Relaxed crystal structures

Sc3RhB2 (P63/mmc), relaxed in r2SCAN:
{"group": "P6_3/mmc", "cell": {"a": 4.263, "c": 11.776}, "sites": [["Sc", "2c", "1/3", "2/3", 0.25], ["Sc", "4f", "1/3", "2/3", 0.5914], ["Rh", "2a", 0, 0, 0], ["B", "4e", 0, 0, 0.1805]]}

Sc3RhB2 (Pmmm), relaxed in r2SCAN:
{"group": "Pmmm", "cell": {"a": 3.44, "b": 3.172, "c": 16.183}, "sites": [["Sc", "1a", 0, 0, 0], ["Sc", "2r", 0, 0.5, 0.1695], ["Sc", "2r", 0, 0.5, 0.3597], ["Sc", "1d", 0.5, 0, 0.5], ["Rh", "2s", 0.5, 0, 0.2685], ["B", "2t", 0.5, 0.5, 0.0562], ["B", "2s", 0.5, 0, 0.11]]}

Sc3RhB2 (Pmmm), relaxed in r2SCAN:
{"group": "Pmmm", "cell": {"a": 3.447, "b": 3.172, "c": 15.986}, "sites": [["Sc", "1a", 0, 0, 0], ["Sc", "2r", 0, 0.5, 0.1697], ["Sc", "2s", 0.5, 0, 0.3068], ["Sc", "1d", 0.5, 0, 0.5], ["Rh", "2r", 0, 0.5, 0.3997], ["B", "2t", 0.5, 0.5, 0.0573], ["B", "2s", 0.5, 0, 0.1119]]}

Sc2Rh (P4/mmm), relaxed in r2SCAN:
{"group": "P4/mmm", "cell": {"a": 3.226, "c": 22.366}, "sites": [["Sc", "1a", 0, 0, 0], ["Sc", "2g", 0, 0, 0.1435], ["Sc", "2g", 0, 0, 0.2862], ["Sc", "2h", 0.5, 0.5, 0.3922], ["Sc", "1b", 0, 0, 0.5], ["Rh", "2h", 0.5, 0.5, 0.0719], ["Rh", "2h", 0.5, 0.5, 0.2162]]}

Sc3RhB2 (Pbcm), relaxed in r2SCAN:
{"group": "Pbcm", "cell": {"a": 30.639, "b": 6.319, "c": 5.585}, "sites": [["Sc", "4d", 0.0166, 0.08, 0.25], ["Sc", "4d", 0.0909, 0.4252, 0.25], ["Sc", "4d", 0.1237, 0.9277, 0.25], ["Sc", "4d", 0.1965, 0.5778, 0.25], ["Sc", "4d", 0.2346, 0.0929, 0.25], ["Sc", "4d", 0.3263, 0.3888, 0.25], ["Sc", "4d", 0.3313, 0.8753, 0.25], ["Sc", "4d", 0.4428, 0.3747, 0.25], ["Sc", "4d", 0.4429, 0.8751, 0.25], ["Rh", "4c", 0.1619, 0.25, 0], ["Rh", "4c", 0.74, 0.25, 0], ["Rh", "4c", 0.9463, 0.25, 0], ["B", "8e", 0.3844, 0.1276, 0.0819], ["B", "8e", 0.3856, 0.6235, 0.0834], ["B", "8e", 0.5, 0.1251, 0.0827]]}

Sc3RhB2 (Pmmm), relaxed in r2SCAN:
{"group": "Pmmm", "cell": {"a": 3.426, "b": 3.167, "c": 97.667}, "sites": [["Sc", "1a", 0, 0, 0], ["Sc", "2r", 0, 0.5, 0.0279], ["Sc", "2q", 0, 0, 0.0559], ["Sc", "2r", 0, 0.5, 0.0839], ["Sc", "2q", 0, 0, 0.1118], ["Sc", "2r", 0, 0.5, 0.1398], ["Sc", "2q", 0, 0, 0.1677], ["Sc", "2t", 0.5, 0.5, 0.1909], ["Sc", "2q", 0, 0, 0.2143], ["Sc", "2t", 0.5, 0.5, 0.2379], ["Sc", "2q", 0, 0, 0.2608], ["Sc", "2t", 0.5, 0.5, 0.2842], ["Sc", "2q", 0, 0, 0.3079], ["Sc", "2q", 0, 0, 0.3396], ["Sc", "2q", 0, 0, 0.3717], ["Sc", "2q", 0, 0, 0.4038], ["Sc", "2q", 0, 0, 0.4358], ["Sc", "2q", 0, 0, 0.4679], ["Sc", "1c", 0, 0, 0.5], ["Rh", "2t", 0.5, 0.5, 0.3231], ["Rh", "2t", 0.5, 0.5, 0.3555], ["Rh", "2t", 0.5, 0.5, 0.3877], ["Rh", "2t", 0.5, 0.5, 0.4198], ["Rh", "2t", 0.5, 0.5, 0.4519], ["Rh", "2t", 0.5, 0.5, 0.484], ["B", "2t", 0.5, 0.5, 0.0093], ["B", "2s", 0.5, 0, 0.0186], ["B", "2s", 0.5, 0, 0.0373], ["B", "2t", 0.5, 0.5, 0.0466], ["B", "2t", 0.5, 0.5, 0.0652], ["B", "2s", 0.5, 0, 0.0745], ["B", "2s", 0.5, 0, 0.0932], ["B", "2t", 0.5, 0.5, 0.1025], ["B", "2t", 0.5, 0.5, 0.1211], ["B", "2s", 0.5, 0, 0.1304], ["B", "2s", 0.5, 0, 0.1491], ["B", "2t", 0.5, 0.5, 0.158]]}

Sc3RhB2 (Cm), relaxed in r2SCAN:
{"group": "Cm", "cell": {"a": 112.997, "b": 3.169, "c": 6.458, "beta": 89.25}, "sites": [["Sc", "2a", 0, 0, 0], ["Sc", "2a", 0.0004, 0, 0.5015], ["Sc", "2a", 0.9715, 0, 0.0074], ["Sc", "2a", 0.9716, 0, 0.5074], ["Sc", "2a", 0.943, 0, 0.0136], ["Sc", "2a", 0.943, 0, 0.5138], ["Sc", "2a", 0.9144, 0, 0.0201], ["Sc", "2a", 0.9144, 0, 0.5202], ["Sc", "2a", 0.8858, 0, 0.0265], ["Sc", "2a", 0.8858, 0, 0.5267], ["Sc", "2a", 0.8574, 0, 0.0329], ["Sc", "2a", 0.8574, 0, 0.5325], ["Sc", "2a", 0.3362, 0, 0.2869], ["Sc", "2a", 0.3364, 0, 0.7873], ["Sc", "2a", 0.8142, 0, 0.0401], ["Sc", "2a", 0.8149, 0, 0.5435], ["Sc", "2a", 0.2939, 0, 0.2984], ["Sc", "2a", 0.2929, 0, 0.7939], ["Sc", "2a", 0.7735, 0, 0.0642], ["Sc", "2a", 0.7698, 0, 0.5444], ["Sc", "2a", 0.0279, 0, 0.9974], ["Sc", "2a", 0.0298, 0, 0.4906], ["Sc", "2a", 0.5507, 0, 0.8069], ["Sc", "2a", 0.0603, 0, 0.3641], ["Sc", "2a", 0.575, 0, 1.0003], ["Sc", "2a", 0.0878, 0, 0.6431], ["Sc", "2a", 0.6006, 0, 0.289], ["Sc", "2a", 0.1138, 0, 0.9341], ["Sc", "2a", 0.6269, 0, 0.5784], ["Sc", "2a", 0.14, 0, 0.2232], ["Sc", "2a", 0.6531, 0, 0.8679], ["Sc", "2a", 0.1661, 0, 0.5123], ["Sc", "2a", 0.6792, 0, 0.1573], ["Sc", "2a", 0.1923, 0, 0.8022], ["Sc", "2a", 0.7053, 0, 0.4465], ["Sc", "2a", 0.2185, 0, 0.093], ["Sc", "2a", 0.7313, 0, 0.7231], ["Sc", "2a", 0.2439, 0, 0.3368], ["Sc", "2a", 0.2538, 0, 0.8507], ["Rh", "2a", 0.5425, 0, 0.2155], ["Rh", "2a", 0.5144, 0, 0.2516], ["Rh", "2a", 0.5145, 0, 0.7437], ["Rh", "2a", 0.4858, 0, 0.2544], ["Rh", "2a", 0.4858, 0, 0.7538], ["Rh", "2a", 0.4573, 0, 0.2607], ["Rh", "2a", 0.4572, 0, 0.7604], ["Rh", "2a", 0.4287, 0, 0.2669], ["Rh", "2a", 0.4287, 0, 0.7669], ["Rh", "2a", 0.4001, 0, 0.2734], ["Rh", "2a", 0.4001, 0, 0.7734], ["Rh", "2a", 0.3714, 0, 0.2799], ["Rh", "2a", 0.3714, 0, 0.7797], ["B", "2a", 0.0666, 0, 0.7282], ["B", "2a", 0.5705, 0, 0.6183], ["B", "2a", 0.5785, 0, 0.379], ["B", "2a", 0.0829, 0, 0.2617], ["B", "2a", 0.0919, 0, 0.0255], ["B", "2a", 0.5963, 0, 0.9074], ["B", "2a", 0.6051, 0, 0.6709], ["B", "2a", 0.1181, 0, 0.3154], ["B", "2a", 0.6312, 0, 0.9603], ["B", "2a", 0.1443, 0, 0.6048], ["B", "2a", 0.6574, 0, 0.2494], ["B", "2a", 0.1705, 0, 0.894], ["B", "2a", 0.6836, 0, 0.5384], ["B", "2a", 0.1968, 0, 0.1834], ["B", "2a", 0.1094, 0, 0.5523], ["B", "2a", 0.6225, 0, 0.1969], ["B", "2a", 0.1356, 0, 0.8414], ["B", "2a", 0.6487, 0, 0.486], ["B", "2a", 0.1618, 0, 0.1305], ["B", "2a", 0.6749, 0, 0.7754], ["B", "2a", 0.1879, 0, 0.4203], ["B", "2a", 0.7011, 0, 0.0653], ["B", "2a", 0.7099, 0, 0.8302], ["B", "2a", 0.2142, 0, 0.7131], ["B", "2a", 0.2227, 0, 0.4732], ["B", "2a", 0.7266, 0, 0.3639]]}

Sc3RhB2 (Pnma), relaxed in r2SCAN:
{"group": "Pnma", "cell": {"a": 10.033, "b": 3.548, "c": 10.686}, "sites": [["Sc", "4c", 0.3682, 0.25, 0.4499], ["Sc", "4c", 0.0769, 0.25, 0.4055], ["Sc", "4c", 0.1782, 0.25, 0.6916], ["Rh", "4c", 0.1224, 0.25, 0.1606], ["B", "4c", 0.4765, 0.25, 0.669], ["B", "4c", 0.3032, 0.25, 0.0289]]}

Sc3RhB2 (Cm), relaxed in r2SCAN:
{"group": "Cm", "cell": {"a": 9.352, "b": 5.58, "c": 41.417, "beta": 84}, "sites": [["Sc", "2a", 0, 0, 0], ["Sc", "2a", 0.485, 0, 0.0344], ["Sc", "2a", 0.1251, 0, 0.0687], ["Sc", "2a", 0.7844, 0, 0.0765], ["Sc", "2a", 0.4048, 0, 0.1102], ["Sc", "2a", 0.8828, 0, 0.1693], ["Sc", "2a", 0.2106, 0, 0.1758], ["Sc", "2a", 0.5515, 0, 0.1754], ["Sc", "2a", 0.8423, 0, 0.259], ["Sc", "2a", 0.1754, 0, 0.2589], ["Sc", "2a", 0.5092, 0, 0.2588], ["Sc", "2a", 0.8028, 0, 0.3443], ["Sc", "2a", 0.1362, 0, 0.3443], ["Sc", "2a", 0.4694, 0, 0.3443], ["Sc", "2a", 0.7634, 0, 0.4295], ["Sc", "2a", 0.0962, 0, 0.4297], ["Sc", "2a", 0.4303, 0, 0.4297], ["Sc", "2a", 0.7238, 0, 0.5153], ["Sc", "2a", 0.0494, 0, 0.5138], ["Sc", "2a", 0.3992, 0, 0.514], ["Sc", "2a", 0.195, 0, 0.5721], ["Sc", "2a", 0.6817, 0, 0.5929], ["Sc", "2a", 0.9849, 0, 0.6322], ["Sc", "2a", 0.3435, 0, 0.6327], ["Sc", "2a", 0.6464, 0, 0.6704], ["Sc", "2a", 0.1305, 0, 0.7041], ["Sc", "2a", 0.7853, 0, 0.7426], ["Sc", "2a", 0.4419, 0, 0.7425], ["Sc", "2a", 0.0966, 0, 0.7805], ["Sc", "2a", 0.5811, 0, 0.8143], ["Sc", "2a", 0.8895, 0, 0.8524], ["Sc", "2a", 0.2344, 0, 0.8524], ["Sc", "2a", 0.5433, 0, 0.8909], ["Sc", "2a", 0.0274, 0, 0.9236], ["Sc", "2a", 0.6866, 0, 0.9626], ["Sc", "2a", 0.3409, 0, 0.9624], ["Rh", "4b", 0.2465, 0.2528, 0.0172], ["Rh", "4b", 0.1362, 0.2444, 0.1221], ["Rh", "4b", 0.9429, 0.2493, 0.5738], ["Rh", "4b", 0.8878, 0.2499, 0.6877], ["Rh", "4b", 0.8395, 0.2501, 0.7975], ["Rh", "4b", 0.7836, 0.2502, 0.9075], ["B", "4b", 0.8624, 0.3298, 0.2157], ["B", "4b", 0.0273, 0.1664, 0.2161], ["B", "4b", 0.197, 0.3337, 0.2161], ["B", "4b", 0.8226, 0.3326, 0.3016], ["B", "4b", -0.0107, 0.1675, 0.3016], ["B", "4b", 0.1558, 0.3325, 0.3016], ["B", "4b", 0.783, 0.3325, 0.3871], ["B", "4b", 0.9497, 0.1675, 0.387], ["B", "4b", 0.1163, 0.3325, 0.387], ["B", "4b", 0.7433, 0.3331, 0.4729], ["B", "4b", 0.9088, 0.1682, 0.4727], ["B", "4b", 0.0779, 0.332, 0.4727]]}

Sc3RhB2 (Pbcm), relaxed in PBEsol:
{"group": "Pbcm", "cell": {"a": 30.349, "b": 6.275, "c": 5.537}, "sites": [["Sc", "4d", 0.0166, 0.0806, 0.25], ["Sc", "4d", 0.0908, 0.4238, 0.25], ["Sc", "4d", 0.1234, 0.9265, 0.25], ["Sc", "4d", 0.1962, 0.5791, 0.25], ["Sc", "4d", 0.2344, 0.0939, 0.25], ["Sc", "4d", 0.3269, 0.3884, 0.25], ["Sc", "4d", 0.3317, 0.8752, 0.25], ["Sc", "4d", 0.4429, 0.3746, 0.25], ["Sc", "4d", 0.4431, 0.8752, 0.25], ["Rh", "4c", 0.1617, 0.25, 0], ["Rh", "4c", 0.74, 0.25, 0], ["Rh", "4c", 0.9464, 0.25, 0], ["B", "8e", 0.3847, 0.1274, 0.0824], ["B", "8e", 0.3859, 0.6237, 0.0837], ["B", "8e", 0.5, 0.1251, 0.0831]]}

Sc3RhB2 (Pmmm), relaxed in r2SCAN:
{"group": "Pmmm", "cell": {"a": 3.17, "b": 3.442, "c": 32.247}, "sites": [["Sc", "1a", 0, 0, 0], ["Sc", "1c", 0, 0, 0.5], ["Sc", "2q", 0, 0, 0.1688], ["Sc", "2s", 0.5, 0, 0.0848], ["Sc", "2t", 0.5, 0.5, 0.237], ["Sc", "2t", 0.5, 0.5, 0.3329], ["Sc", "2t", 0.5, 0.5, 0.4288], ["Rh", "2q", 0, 0, 0.2832], ["Rh", "2q", 0, 0, 0.3826], ["B", "2r", 0, 0.5, 0.0563], ["B", "2r", 0, 0.5, 0.1128], ["B", "2t", 0.5, 0.5, 0.0282], ["B", "2t", 0.5, 0.5, 0.14]]}
